Relaxed structures from a DFT study of an adlayer of chd on Ru(0001)

They can include metastable forms and reference structures, such as a clean host or a free molecule. Learned potentials proposed many of the starting structures, and made any amorphous part.

A slab (C18H24Ru64), relaxed in rev-vdW-DF2 with the first 32 atoms held:
106
Lattice="10.8425 0 0 -5.4212 9.3898 0 0 0 25" pbc="T T F"
Ru 0 1.565 6
Ru 2.711 1.565 6
Ru 5.421 1.565 6
Ru 8.132 1.565 6
Ru -1.355 3.912 6
Ru 1.355 3.912 6
Ru 4.066 3.912 6
Ru 6.777 3.912 6
Ru -2.711 6.26 6
Ru 0 6.26 6
Ru 2.711 6.26 6
Ru 5.421 6.26 6
Ru -4.066 8.607 6
Ru -1.355 8.607 6
Ru 1.355 8.607 6
Ru 4.066 8.607 6
Ru 1.355 0.783 8.138
Ru 4.066 0.783 8.138
Ru 6.777 0.783 8.138
Ru 9.487 0.783 8.138
Ru 0 3.13 8.138
Ru 2.711 3.13 8.138
Ru 5.421 3.13 8.138
Ru 8.132 3.13 8.138
Ru -1.355 5.477 8.138
Ru 1.355 5.477 8.138
Ru 4.066 5.477 8.138
Ru 6.777 5.477 8.138
Ru -2.711 7.825 8.138
Ru 0 7.825 8.138
Ru 2.711 7.825 8.138
Ru 5.421 7.825 8.138
Ru 4.07 8.607 10.243
Ru -0.003 1.559 10.257
Ru 2.715 1.56 10.27
Ru 5.424 1.575 10.286
Ru 8.14 1.569 10.252
Ru -1.352 3.908 10.288
Ru 1.361 3.904 10.267
Ru 4.079 3.893 10.291
Ru 6.785 3.904 10.262
Ru -2.708 6.257 10.28
Ru 0.006 6.267 10.256
Ru 2.71 6.266 10.252
Ru 5.431 6.253 10.28
Ru -4.049 8.6 10.25
Ru -1.36 8.604 10.258
Ru 1.357 8.589 10.262
Ru 4.062 0.775 12.325
Ru 6.798 0.775 12.301
Ru 9.48 0.78 12.293
Ru 0.009 3.111 12.299
Ru 2.706 3.109 12.302
Ru 6.763 5.445 12.313
Ru -1.305 5.49 12.333
Ru 4.021 5.479 12.322
Ru 0.044 7.84 12.347
Ru 2.686 7.825 12.349
Ru 5.455 7.813 12.336
Ru 1.35 0.808 12.361
Ru -2.737 7.779 12.386
Ru 5.404 3.121 12.477
Ru 8.183 3.124 12.47
Ru 1.351 5.411 12.461
H 7.089 0.495 14.206
C 2.627 5.752 14.235
H 3.776 5.682 14.259
C 0.124 5.893 14.259
H -1.014 5.967 14.277
H 3.507 0.772 14.413
C 6.272 4.034 14.403
C 2.201 7.18 14.372
C 0.716 7.263 14.367
C 5.979 7.926 14.425
C -5.131 9.346 14.406
C 1.334 0.94 14.533
C 7.708 3.766 14.512
C -3.409 7.576 14.49
H 10.094 0.278 14.591
C 8.196 2.423 14.579
H 5.943 5.061 14.618
C 5.34 2.959 14.66
H 0.978 1.938 14.815
H -3.276 6.523 14.778
H -2.497 4.578 14.869
C 7.25 1.309 14.988
H 9.219 2.319 14.955
H 4.345 3.273 14.991
H 5.255 7.31 14.981
H 0.248 8 15.041
C 2.669 0.546 15.135
H 2.401 3.763 15.088
H 2.759 7.826 15.074
H 0.09 3.926 15.184
C 2.098 4.8 15.316
C 0.562 4.911 15.35
H 5.193 0.962 15.512
C 5.896 1.805 15.471
C -2.678 8.46 15.502
H -1.631 8.146 15.629
H 7.732 0.699 15.777
H 2.889 1.186 16.011
H 2.54 5.06 16.299
H 0.212 5.274 16.337
H 6.008 2.167 16.515
H -3.172 8.32 16.488

A slab (C18H24Ru64), relaxed in rev-vdW-DF2 with the first 32 atoms held:
106
Lattice="10.8425 0 0 -5.4212 9.3898 0 0 0 25" pbc="T T F"
Ru 0 1.565 6
Ru 2.711 1.565 6
Ru 5.421 1.565 6
Ru 8.132 1.565 6
Ru -1.355 3.912 6
Ru 1.355 3.912 6
Ru 4.066 3.912 6
Ru 6.777 3.912 6
Ru -2.711 6.26 6
Ru 0 6.26 6
Ru 2.711 6.26 6
Ru 5.421 6.26 6
Ru -4.066 8.607 6
Ru -1.355 8.607 6
Ru 1.355 8.607 6
Ru 4.066 8.607 6
Ru 1.355 0.783 8.138
Ru 4.066 0.783 8.138
Ru 6.777 0.783 8.138
Ru 9.487 0.783 8.138
Ru 0 3.13 8.138
Ru 2.711 3.13 8.138
Ru 5.421 3.13 8.138
Ru 8.132 3.13 8.138
Ru -1.355 5.477 8.138
Ru 1.355 5.477 8.138
Ru 4.066 5.477 8.138
Ru 6.777 5.477 8.138
Ru -2.711 7.825 8.138
Ru 0 7.825 8.138
Ru 2.711 7.825 8.138
Ru 5.421 7.825 8.138
Ru 5.425 1.565 10.246
Ru -1.338 3.917 10.247
Ru 0.005 6.246 10.241
Ru 1.354 8.605 10.25
Ru 0.011 1.56 10.259
Ru 2.711 1.558 10.254
Ru 8.149 1.568 10.261
Ru 1.354 3.917 10.283
Ru 4.071 3.923 10.291
Ru 6.787 3.916 10.288
Ru -2.706 6.247 10.259
Ru 5.426 6.241 10.26
Ru 2.717 6.25 10.301
Ru -4.066 8.595 10.273
Ru -1.333 8.614 10.255
Ru 4.085 8.603 10.284
Ru 4.08 0.737 12.333
Ru 1.363 0.764 12.295
Ru 9.495 0.798 12.294
Ru 2.737 3.13 12.31
Ru 5.446 3.098 12.333
Ru 8.174 3.138 12.294
Ru -1.318 5.469 12.298
Ru 4.076 5.491 12.336
Ru -2.695 7.814 12.293
Ru 0.003 7.872 12.336
Ru 2.687 7.874 12.318
Ru 5.404 7.84 12.449
Ru 6.838 0.841 12.46
Ru 0.04 3.063 12.461
Ru 1.366 5.475 12.459
Ru 6.81 5.453 12.486
C 5.806 1.723 14.234
H 2.863 2.735 14.201
H 5.192 2.696 14.241
H -2.308 7.809 14.176
C 1.72 9.011 14.25
H 2.362 8.065 14.27
C 4.883 0.549 14.355
C 0.051 5.054 14.393
C 5.023 6.737 14.403
C 0.262 8.676 14.359
C -0.349 3.661 14.518
C 5.982 5.639 14.53
C 0.645 2.632 14.567
C 1.428 5.423 14.638
H -0.721 5.821 14.568
C 7.382 5.907 14.589
H 3.971 6.502 14.613
C 5.472 8.095 14.605
H -1.375 3.444 14.832
H 0.294 1.654 14.909
H 5.607 4.684 14.904
H 4.694 8.799 14.917
C 2.061 2.982 14.98
H -2.849 5.095 14.993
H 1.566 6.45 14.99
C -2.976 7.301 14.952
H 4.039 0.618 15.066
H 8.749 0.804 15.122
H -0.039 7.892 15.08
H 7.472 2.733 15.196
C 7.695 0.554 15.337
C 6.846 1.837 15.349
H -3.705 9.304 15.286
C 2.23 4.422 15.447
C -4.077 8.27 15.373
H 3.3 4.684 15.462
H 2.386 2.285 15.777
H -2.231 7.215 15.768
H 7.674 0.045 16.321
H 6.331 1.964 16.323
H -4.301 8.103 16.448
H 1.878 4.489 16.498

A slab (C24H32Ru64), relaxed in rev-vdW-DF2 with the first 32 atoms held:
120
Lattice="10.8425 0 0 -5.4212 9.3898 0 0 0 25" pbc="T T F"
Ru 0 1.565 6
Ru 2.711 1.565 6
Ru 5.421 1.565 6
Ru 8.132 1.565 6
Ru -1.355 3.912 6
Ru 1.355 3.912 6
Ru 4.066 3.912 6
Ru 6.777 3.912 6
Ru -2.711 6.26 6
Ru 0 6.26 6
Ru 2.711 6.26 6
Ru 5.421 6.26 6
Ru -4.066 8.607 6
Ru -1.355 8.607 6
Ru 1.355 8.607 6
Ru 4.066 8.607 6
Ru 1.355 0.783 8.138
Ru 4.066 0.783 8.138
Ru 6.777 0.783 8.138
Ru 9.487 0.783 8.138
Ru 0 3.13 8.138
Ru 2.711 3.13 8.138
Ru 5.421 3.13 8.138
Ru 8.132 3.13 8.138
Ru -1.355 5.477 8.138
Ru 1.355 5.477 8.138
Ru 4.066 5.477 8.138
Ru 6.777 5.477 8.138
Ru -2.711 7.825 8.138
Ru 0 7.825 8.138
Ru 2.711 7.825 8.138
Ru 5.421 7.825 8.138
Ru 4.064 3.906 10.247
Ru -2.708 6.259 10.242
Ru 1.357 8.609 10.245
Ru 0.005 1.569 10.252
Ru 2.716 1.572 10.258
Ru 5.414 1.566 10.271
Ru 8.141 1.562 10.253
Ru -1.342 3.903 10.305
Ru 1.354 3.896 10.28
Ru 6.765 3.919 10.268
Ru 0.006 6.262 10.277
Ru 2.715 6.258 10.258
Ru 5.438 6.266 10.275
Ru -4.066 8.591 10.274
Ru -1.345 8.586 10.271
Ru 4.086 8.61 10.263
Ru 4.072 0.738 12.325
Ru 6.763 0.75 12.29
Ru 1.338 0.795 12.299
Ru 8.1 3.116 12.325
Ru -1.35 5.483 12.319
Ru 1.352 5.486 12.321
Ru 4.072 5.451 12.291
Ru 2.725 7.834 12.307
Ru 9.47 0.771 12.356
Ru -0.002 3.143 12.421
Ru 5.472 3.115 12.354
Ru 2.766 3.166 12.428
Ru 6.811 5.493 12.374
Ru -0.018 7.811 12.374
Ru 5.356 7.807 12.414
Ru -2.738 7.861 12.363
H 7.616 2.894 14.132
H 1.327 5.949 14.148
H 2.984 7.78 14.1
H 3.858 0.295 14.155
C 6.51 3.328 14.208
C 4.145 8.086 14.224
C -2.003 8.59 14.234
C 1.323 2.313 14.329
C 9.567 0.192 14.406
C 2.846 4.248 14.444
C 6.629 4.814 14.393
C -0.802 7.685 14.372
H 1.227 1.217 14.45
C 2.659 2.828 14.517
H -1.183 6.645 14.525
C 0.172 3.144 14.593
H 5.622 5.211 14.605
H 10.567 0.47 14.771
H 3.839 4.586 14.762
H 3.446 2.181 14.904
H -0.726 2.615 14.919
C 1.703 5.141 14.881
H 7.573 0.242 15.21
H 5.578 1.654 15.368
C 6.011 2.655 15.443
C 0.496 4.376 15.411
H -3.869 8.974 15.44
C 8.576 0.608 15.482
H -2.377 4.605 15.492
H -0.372 5.044 15.485
H 4.75 6.356 15.535
C 4.388 7.385 15.524
C -2.819 8.674 15.485
H 0.26 9.137 15.538
H 8.491 1.699 15.588
C 7.496 5.123 15.603
C -0.004 8.07 15.619
H 2.104 5.827 15.651
H -3.146 6.196 15.713
H 0.945 7.525 15.723
H 0.73 4.042 16.445
C 6.089 3.269 16.64
C 4.16 8.005 16.699
C -2.294 8.33 16.677
C 9.021 0.003 16.83
C 6.772 4.591 16.862
C -0.879 7.863 16.87
H -0.892 6.789 17.147
H 6.028 5.337 17.207
H 9.788 0.658 17.292
H 5.657 2.776 17.519
H 2.756 9.388 17.545
H 4.39 7.472 17.629
H -2.94 8.346 17.562
H 7.487 4.494 17.701
H -0.429 8.38 17.738

A slab (C24H32Ru64), relaxed in rev-vdW-DF2 with the first 32 atoms held:
120
Lattice="10.8425 0 0 -5.4212 9.3898 0 0 0 25" pbc="T T F"
Ru 0 1.565 6
Ru 2.711 1.565 6
Ru 5.421 1.565 6
Ru 8.132 1.565 6
Ru -1.355 3.912 6
Ru 1.355 3.912 6
Ru 4.066 3.912 6
Ru 6.777 3.912 6
Ru -2.711 6.26 6
Ru 0 6.26 6
Ru 2.711 6.26 6
Ru 5.421 6.26 6
Ru -4.066 8.607 6
Ru -1.355 8.607 6
Ru 1.355 8.607 6
Ru 4.066 8.607 6
Ru 1.355 0.783 8.138
Ru 4.066 0.783 8.138
Ru 6.777 0.783 8.138
Ru 9.487 0.783 8.138
Ru 0 3.13 8.138
Ru 2.711 3.13 8.138
Ru 5.421 3.13 8.138
Ru 8.132 3.13 8.138
Ru -1.355 5.477 8.138
Ru 1.355 5.477 8.138
Ru 4.066 5.477 8.138
Ru 6.777 5.477 8.138
Ru -2.711 7.825 8.138
Ru 0 7.825 8.138
Ru 2.711 7.825 8.138
Ru 5.421 7.825 8.138
Ru -2.703 6.261 10.243
Ru 0 1.572 10.255
Ru 2.716 1.565 10.261
Ru 5.42 1.564 10.271
Ru 8.138 1.563 10.252
Ru -1.354 3.909 10.284
Ru 1.363 3.907 10.277
Ru 4.059 3.898 10.251
Ru 6.761 3.914 10.265
Ru 0.004 6.262 10.27
Ru 2.707 6.251 10.279
Ru 5.439 6.264 10.268
Ru -4.063 8.59 10.275
Ru -1.343 8.583 10.271
Ru 1.359 8.601 10.253
Ru 4.085 8.607 10.266
Ru 4.077 0.741 12.325
Ru 1.345 0.788 12.297
Ru 6.769 0.753 12.293
Ru 9.475 0.776 12.339
Ru 8.081 3.121 12.331
Ru -1.358 5.482 12.311
Ru 4.087 5.457 12.293
Ru 2.732 7.833 12.322
Ru -0.011 3.142 12.375
Ru 2.749 3.118 12.395
Ru 5.455 3.116 12.356
Ru 1.358 5.483 12.367
Ru 6.788 5.505 12.355
Ru -0.019 7.822 12.383
Ru 5.359 7.812 12.417
Ru -2.721 7.861 12.377
H 3.834 0.386 14.15
H 1.877 5.978 14.088
H 3.007 7.858 14.12
H 7.657 3.082 14.16
C 6.507 3.392 14.205
C 4.173 8.14 14.232
C -1.971 8.652 14.239
C 1.509 2.345 14.319
C 9.624 0.244 14.391
C 0.187 4.429 14.406
C 6.45 4.884 14.359
C -0.731 7.809 14.41
H 1.537 1.249 14.467
C 0.229 2.999 14.484
H 5.376 5.138 14.504
C 2.728 3.07 14.563
H -1.077 6.779 14.628
H -0.196 0.505 14.712
H -0.771 4.871 14.706
C 1.405 5.211 14.833
H -0.621 2.46 14.89
H 3.583 2.47 14.887
H 7.658 0.324 15.243
H 5.702 1.667 15.369
C 6.046 2.698 15.44
C 2.543 4.34 15.358
H 3.476 4.917 15.398
C 8.666 0.692 15.484
H -2.592 4.971 15.533
C 4.43 7.458 15.537
C -2.78 8.73 15.498
H -3.847 8.969 15.455
H 0.25 9.368 15.506
H 8.577 1.787 15.57
C 7.208 5.335 15.6
H 1.086 5.938 15.595
H 4.774 6.426 15.55
C 0.061 8.292 15.623
H -3.588 6.427 15.687
H 1.05 7.821 15.729
H 2.305 4.059 16.408
C 6.023 3.33 16.629
C 4.245 8.1 16.708
C -2.227 8.448 16.693
C 9.142 0.113 16.831
C 6.54 4.723 16.852
C -0.787 8.068 16.889
H 5.705 5.369 17.19
H -0.737 7 17.19
H 9.937 0.76 17.253
H 5.614 2.803 17.499
H 8.322 0.14 17.573
H 4.488 7.576 17.64
H -2.868 8.453 17.583
H 7.252 4.719 17.699
H -0.361 8.629 17.741

A slab (C24H32Ru64), relaxed in rev-vdW-DF2 with the first 32 atoms held:
120
Lattice="10.8425 0 0 -5.4212 9.3898 0 0 0 25" pbc="T T F"
Ru 0 1.565 6
Ru 2.711 1.565 6
Ru 5.421 1.565 6
Ru 8.132 1.565 6
Ru -1.355 3.912 6
Ru 1.355 3.912 6
Ru 4.066 3.912 6
Ru 6.777 3.912 6
Ru -2.711 6.26 6
Ru 0 6.26 6
Ru 2.711 6.26 6
Ru 5.421 6.26 6
Ru -4.066 8.607 6
Ru -1.355 8.607 6
Ru 1.355 8.607 6
Ru 4.066 8.607 6
Ru 1.355 0.783 8.138
Ru 4.066 0.783 8.138
Ru 6.777 0.783 8.138
Ru 9.487 0.783 8.138
Ru 0 3.13 8.138
Ru 2.711 3.13 8.138
Ru 5.421 3.13 8.138
Ru 8.132 3.13 8.138
Ru -1.355 5.477 8.138
Ru 1.355 5.477 8.138
Ru 4.066 5.477 8.138
Ru 6.777 5.477 8.138
Ru -2.711 7.825 8.138
Ru 0 7.825 8.138
Ru 2.711 7.825 8.138
Ru 5.421 7.825 8.138
Ru -2.709 6.261 10.249
Ru 2.706 6.268 10.24
Ru 1.367 8.606 10.241
Ru 0.014 1.576 10.257
Ru 2.71 1.572 10.256
Ru 5.41 1.582 10.268
Ru 8.141 1.575 10.259
Ru -1.34 3.912 10.318
Ru 1.355 3.898 10.29
Ru 4.062 3.912 10.265
Ru 6.767 3.92 10.275
Ru 0.009 6.266 10.283
Ru 5.443 6.271 10.269
Ru -4.058 8.607 10.264
Ru -1.344 8.591 10.263
Ru 4.074 8.589 10.252
Ru 4.069 0.738 12.323
Ru 9.466 0.742 12.3
Ru 1.334 0.821 12.308
Ru 6.745 0.767 12.275
Ru 8.093 3.12 12.327
Ru -1.343 5.508 12.339
Ru 1.371 5.499 12.322
Ru 4.088 5.498 12.293
Ru -2.741 7.884 12.347
Ru 2.683 7.894 12.334
Ru -0.005 3.136 12.442
Ru 5.46 3.12 12.36
Ru 6.807 5.474 12.399
Ru -0.001 7.798 12.367
Ru 5.416 7.791 12.367
Ru 2.747 3.179 12.451
H 9.538 0.358 14.086
H 7.613 2.846 14.115
C 3.461 8.751 14.145
H 4.095 0.194 14.156
C 6.505 3.282 14.206
H 1.525 5.755 14.23
H 3.968 6.623 14.247
C -1.959 8.595 14.209
C 1.02 2.154 14.335
H -1.39 6.479 14.262
C -0.903 7.519 14.304
C 4.473 7.644 14.318
C 6.638 4.765 14.438
H 0.755 1.088 14.484
C 2.416 2.534 14.5
C -0.008 3.132 14.612
C 2.787 3.908 14.564
H 5.641 5.161 14.711
H 3.134 1.782 14.816
H -0.979 2.72 14.909
H 3.803 4.097 14.922
C 1.753 4.925 14.989
H 7.336 0.439 15.264
H 5.583 1.563 15.312
C 6.035 2.552 15.424
C 2.693 9.071 15.42
H 1.863 0.074 15.469
C 0.447 4.295 15.464
H -2.343 4.411 15.462
H -0.341 5.053 15.548
C -2.716 8.769 15.524
C 7.566 4.971 15.635
C -0.152 7.577 15.579
C 5.146 7.669 15.632
H 0.73 6.953 15.684
H 2.198 5.543 15.792
H -2.983 6.016 15.802
H 5.917 6.922 15.813
H -3.154 7.796 15.773
H 2.193 8.154 15.752
H 9.462 1.143 16.324
C 9.097 0.114 16.519
H 0.615 3.908 16.493
H 3.901 0.862 16.599
C 6.162 3.108 16.644
C -0.51 8.35 16.623
C 4.819 8.534 16.616
C -1.761 9.171 16.655
C 6.861 4.417 16.893
H 6.126 5.157 17.27
H 8.57 0.174 17.488
H 5.759 2.581 17.517
H 0.134 8.369 17.509
H 5.387 8.507 17.552
H -2.268 9.043 17.629
H 7.592 4.291 17.713

A slab (C24H32Ru64), relaxed in rev-vdW-DF2 with the first 32 atoms held:
120
Lattice="10.8425 0 0 -5.4212 9.3898 0 0 0 25" pbc="T T F"
Ru 0 1.565 6
Ru 2.711 1.565 6
Ru 5.421 1.565 6
Ru 8.132 1.565 6
Ru -1.355 3.912 6
Ru 1.355 3.912 6
Ru 4.066 3.912 6
Ru 6.777 3.912 6
Ru -2.711 6.26 6
Ru 0 6.26 6
Ru 2.711 6.26 6
Ru 5.421 6.26 6
Ru -4.066 8.607 6
Ru -1.355 8.607 6
Ru 1.355 8.607 6
Ru 4.066 8.607 6
Ru 1.355 0.783 8.138
Ru 4.066 0.783 8.138
Ru 6.777 0.783 8.138
Ru 9.487 0.783 8.138
Ru 0 3.13 8.138
Ru 2.711 3.13 8.138
Ru 5.421 3.13 8.138
Ru 8.132 3.13 8.138
Ru -1.355 5.477 8.138
Ru 1.355 5.477 8.138
Ru 4.066 5.477 8.138
Ru 6.777 5.477 8.138
Ru -2.711 7.825 8.138
Ru 0 7.825 8.138
Ru 2.711 7.825 8.138
Ru 5.421 7.825 8.138
Ru -2.693 6.264 10.227
Ru 4.072 8.595 10.24
Ru 0.02 1.576 10.254
Ru 2.709 1.572 10.253
Ru 5.428 1.561 10.26
Ru 8.113 1.571 10.262
Ru -1.348 3.909 10.307
Ru 1.359 3.895 10.286
Ru 4.068 3.904 10.252
Ru 6.767 3.91 10.27
Ru 0.014 6.267 10.279
Ru 2.72 6.251 10.26
Ru 5.441 6.268 10.266
Ru -4.059 8.604 10.283
Ru -1.339 8.593 10.269
Ru 1.36 8.621 10.258
Ru 4.071 0.748 12.322
Ru 1.33 0.81 12.311
Ru 9.463 0.777 12.282
Ru 5.451 3.107 12.34
Ru 8.085 3.169 12.347
Ru -1.356 5.495 12.321
Ru 1.35 5.487 12.321
Ru 4.113 5.49 12.304
Ru 6.771 5.51 12.34
Ru 2.748 7.82 12.297
Ru 5.426 7.843 12.313
Ru 6.868 0.759 12.443
Ru -0.008 3.143 12.429
Ru -0.027 7.801 12.384
Ru -2.73 7.879 12.351
Ru 2.732 3.191 12.462
H 3.981 0.309 14.144
H 9.304 0.651 14.069
H 7.384 3.232 14.238
H 1.313 5.839 14.183
C -2.001 8.653 14.205
C 8.157 0.351 14.253
C 0.891 2.225 14.345
C 6.253 3.504 14.255
C 6.163 5.002 14.313
H 5.071 5.276 14.351
C -0.896 7.638 14.382
C 2.794 8.242 14.368
H 0.63 1.161 14.481
C 2.282 2.615 14.519
C 2.622 3.998 14.55
H -1.385 6.628 14.455
C -0.146 3.198 14.589
H 1.816 7.838 14.642
H 2.991 1.886 14.911
H -1.127 2.801 14.857
H 3.618 4.203 14.94
C 1.573 5.015 14.94
H 4.162 6.713 15.229
C 3.844 7.757 15.291
H -3.858 9.275 15.296
H 5.382 1.797 15.41
C 0.271 4.386 15.422
C -2.871 8.825 15.405
C 5.679 2.849 15.463
H -0.535 5.132 15.46
C 6.762 5.536 15.607
H 6.768 6.632 15.638
C 8.082 0.97 15.666
H 8.001 2.065 15.667
H 7.815 5.204 15.67
H 2.009 5.657 15.727
C -0.194 7.885 15.723
H 0.191 8.918 15.719
H 0.664 7.225 15.908
H 7.172 0.591 16.154
C 4.361 8.545 16.255
H -0.703 1.268 16.354
C 9.308 0.556 16.514
H 0.424 4.032 16.464
C 5.514 3.543 16.607
C -2.496 8.391 16.622
C 5.96 4.967 16.8
C -1.185 7.725 16.889
H 5.137 8.15 16.919
H 5.071 5.601 16.988
H -1.36 6.649 17.092
H 5.032 3.054 17.461
H -3.197 8.486 17.459
H 9.053 0.659 17.585
H 6.558 5.039 17.728
H -0.736 8.126 17.816

A slab (C30H40Ru64), relaxed in rev-vdW-DF2 with the first 32 atoms held:
134
Lattice="10.8425 0 0 -5.4212 9.3898 0 0 0 25" pbc="T T F"
Ru 0 1.565 6
Ru 2.711 1.565 6
Ru 5.421 1.565 6
Ru 8.132 1.565 6
Ru -1.355 3.912 6
Ru 1.355 3.912 6
Ru 4.066 3.912 6
Ru 6.777 3.912 6
Ru -2.711 6.26 6
Ru 0 6.26 6
Ru 2.711 6.26 6
Ru 5.421 6.26 6
Ru -4.066 8.607 6
Ru -1.355 8.607 6
Ru 1.355 8.607 6
Ru 4.066 8.607 6
Ru 1.355 0.783 8.138
Ru 4.066 0.783 8.138
Ru 6.777 0.783 8.138
Ru 9.487 0.783 8.138
Ru 0 3.13 8.138
Ru 2.711 3.13 8.138
Ru 5.421 3.13 8.138
Ru 8.132 3.13 8.138
Ru -1.355 5.477 8.138
Ru 1.355 5.477 8.138
Ru 4.066 5.477 8.138
Ru 6.777 5.477 8.138
Ru -2.711 7.825 8.138
Ru 0 7.825 8.138
Ru 2.711 7.825 8.138
Ru 5.421 7.825 8.138
Ru 5.415 1.557 10.244
Ru -1.331 3.9 10.23
Ru 0.014 6.266 10.22
Ru -4.038 8.621 10.245
Ru 2.716 1.546 10.287
Ru 0.011 1.563 10.267
Ru 8.148 1.569 10.266
Ru 1.33 3.926 10.28
Ru 4.068 3.912 10.261
Ru 6.782 3.889 10.253
Ru -2.724 6.272 10.283
Ru 2.679 6.264 10.263
Ru 5.447 6.27 10.263
Ru -1.373 8.608 10.27
Ru 1.366 8.611 10.276
Ru 4.082 8.588 10.264
Ru 9.514 0.722 12.346
Ru 6.79 0.821 12.329
Ru 5.402 3.147 12.307
Ru 8.143 3.058 12.328
Ru 2.68 3.165 12.301
Ru 6.762 5.396 12.322
Ru -1.376 5.476 12.271
Ru 4.074 5.528 12.296
Ru 5.428 7.747 12.33
Ru 0.016 7.827 12.327
Ru 2.714 7.887 12.343
Ru 1.401 0.732 12.396
Ru 4.077 0.794 12.378
Ru -0.018 3.128 12.392
Ru 1.371 5.48 12.456
Ru -2.698 7.746 12.579
H -1.804 5.338 14
H 9.732 0.075 14.111
H 2.538 3.454 14.071
H 3.792 6.374 14.059
H -0.163 8.158 14.055
H 6.754 1.55 14.24
C 7.262 2.591 14.21
C 6.148 3.599 14.234
C 1.76 4.349 14.237
H 6.626 4.662 14.175
C -1.734 6.523 14.222
C 4.514 7.275 14.197
H -3.048 8.417 14.203
C 3.622 8.495 14.21
C 2.206 0.202 14.334
C -0.316 6.972 14.259
C 0.422 3.697 14.437
C 3.545 0.873 14.471
H 3.386 1.954 14.631
H -0.304 4.456 14.745
H 1.422 2.064 15.242
H 8.863 1.835 15.449
H 8.695 3.587 15.44
H 7.513 0.06 15.5
C 8.128 2.645 15.462
C 0.573 2.674 15.536
C 5.392 3.614 15.51
H 4.377 4.003 15.529
C 2.367 4.828 15.515
H 3.151 5.578 15.48
H -3.324 5.814 15.516
H 5.486 5.858 15.488
C 0.402 6.837 15.504
C 5.251 6.927 15.487
H 1.432 7.183 15.512
H 6.206 7.441 15.5
C 2.945 8.768 15.499
C 1.489 0.092 15.646
H -0.28 2 15.647
C -2.432 6.444 15.594
H -0.911 8.691 15.62
H -5.005 9.301 15.637
C 4.339 0.375 15.67
H 5.325 0.856 15.727
H -2.773 7.448 15.874
C 5.936 3.166 16.656
C 1.993 4.347 16.715
C -0.158 6.418 16.659
C 3.357 8.225 16.66
C 2.113 0.239 16.834
C 7.301 2.564 16.763
H -1.586 4.847 16.828
C -1.565 5.951 16.759
C 4.495 7.263 16.797
C 0.933 3.309 16.882
C 3.555 0.623 16.968
H 7.193 1.506 17.078
H 3.607 1.696 17.244
H 4.12 6.335 17.27
H 0.048 3.748 17.381
H 5.222 7.663 17.53
H 1.283 2.519 17.572
H 7.863 3.04 17.589
H 5.332 3.191 17.572
H 2.469 4.751 17.618
H 0.464 6.386 17.559
H 2.805 8.464 17.577
H -2.022 6.301 17.703
H 4.03 0.075 17.804
H 1.517 0.168 17.751

A slab (C30H40Ru64), relaxed in rev-vdW-DF2 with the first 32 atoms held:
134
Lattice="10.8425 0 0 -5.4212 9.3898 0 0 0 25" pbc="T T F"
Ru 0 1.565 6
Ru 2.711 1.565 6
Ru 5.421 1.565 6
Ru 8.132 1.565 6
Ru -1.355 3.912 6
Ru 1.355 3.912 6
Ru 4.066 3.912 6
Ru 6.777 3.912 6
Ru -2.711 6.26 6
Ru 0 6.26 6
Ru 2.711 6.26 6
Ru 5.421 6.26 6
Ru -4.066 8.607 6
Ru -1.355 8.607 6
Ru 1.355 8.607 6
Ru 4.066 8.607 6
Ru 1.355 0.783 8.138
Ru 4.066 0.783 8.138
Ru 6.777 0.783 8.138
Ru 9.487 0.783 8.138
Ru 0 3.13 8.138
Ru 2.711 3.13 8.138
Ru 5.421 3.13 8.138
Ru 8.132 3.13 8.138
Ru -1.355 5.477 8.138
Ru 1.355 5.477 8.138
Ru 4.066 5.477 8.138
Ru 6.777 5.477 8.138
Ru -2.711 7.825 8.138
Ru 0 7.825 8.138
Ru 2.711 7.825 8.138
Ru 5.421 7.825 8.138
Ru 4.073 3.902 10.243
Ru 1.365 8.605 10.23
Ru 4.058 8.609 10.233
Ru 0.003 1.548 10.275
Ru 2.723 1.57 10.267
Ru 5.396 1.565 10.281
Ru 8.13 1.554 10.261
Ru -1.348 3.892 10.267
Ru 1.366 3.879 10.288
Ru 6.759 3.913 10.254
Ru -2.72 6.248 10.264
Ru 5.421 6.241 10.259
Ru 0 6.258 10.261
Ru 2.729 6.261 10.27
Ru -4.056 8.623 10.264
Ru -1.358 8.628 10.266
Ru 6.768 0.746 12.305
Ru 9.45 0.71 12.346
Ru 8.105 3.109 12.316
Ru -1.36 5.453 12.29
Ru 1.386 5.481 12.296
Ru -2.676 7.807 12.307
Ru -0.06 7.771 12.311
Ru 5.438 7.832 12.275
Ru 2.697 3.083 12.407
Ru 5.469 3.094 12.388
Ru -0.016 3.165 12.36
Ru 4.046 5.498 12.37
Ru 6.811 5.479 12.356
Ru 2.662 7.821 12.365
Ru 1.324 0.732 12.503
Ru 4.099 0.761 12.459
H 5.624 5.199 14.034
H 1.444 1.594 14.08
H 7.966 3.112 14.122
H 1.589 6.11 14.063
C -1.24 7.764 14.117
H -2.412 7.854 14.12
H 5.482 8.03 14.087
C 6.78 3.341 14.155
C -5.026 9.145 14.231
H 0.335 9.303 14.18
C 1.742 2.729 14.312
C 2.427 6.906 14.281
C 9.978 0.539 14.399
H -0.679 1.623 14.369
C 0.506 3.563 14.442
H 0.819 4.623 14.421
C 6.635 4.804 14.384
C 3.704 6.144 14.433
C -0.772 9.167 14.436
H 4.494 6.855 14.717
H -1.694 5.797 14.874
H 6.6 1.446 15.181
H -0.023 6.298 15.156
C -1.056 6.655 15.159
C 6.41 2.509 15.372
H 2.664 4.575 15.382
H -3.669 7.97 15.399
H 2.074 0.283 15.513
H 3.332 1.859 15.527
H 5.327 2.639 15.509
C -4.161 8.944 15.485
C 9.233 0.224 15.624
C 2.409 2.426 15.594
H 4.399 4.439 15.638
C 3.568 5.149 15.566
C 1.9 7.424 15.574
H 1.121 8.181 15.573
H 8.158 0.401 15.66
C 6.847 5.276 15.737
C -0.275 3.414 15.752
H -1.1 4.138 15.796
C 4.563 0.069 15.891
H -0.723 2.422 15.875
H 6.695 6.34 15.924
H 4.822 1.061 16.249
C -1.388 7.098 16.599
H 8.163 2.579 16.673
C 7.127 2.965 16.652
C 4.448 9.205 16.735
C 1.922 2.802 16.797
C 7.103 4.455 16.785
C 2.322 6.944 16.76
C -1.118 8.541 16.845
C -4.916 9.013 16.832
C 0.671 3.614 16.948
C 3.39 5.904 16.888
H -2.436 6.875 16.856
H 0.938 4.688 17.043
H 4.343 6.385 17.189
H -0.794 6.486 17.304
H 0.931 0.465 17.416
H 6.145 8.112 17.435
H 6.632 2.504 17.527
H 3.868 9.024 17.646
H 2.505 2.57 17.696
H 3.151 5.193 17.701
H 1.905 7.378 17.677
H 7.246 4.885 17.782
H 0.148 3.352 17.885
H -1.127 8.875 17.889
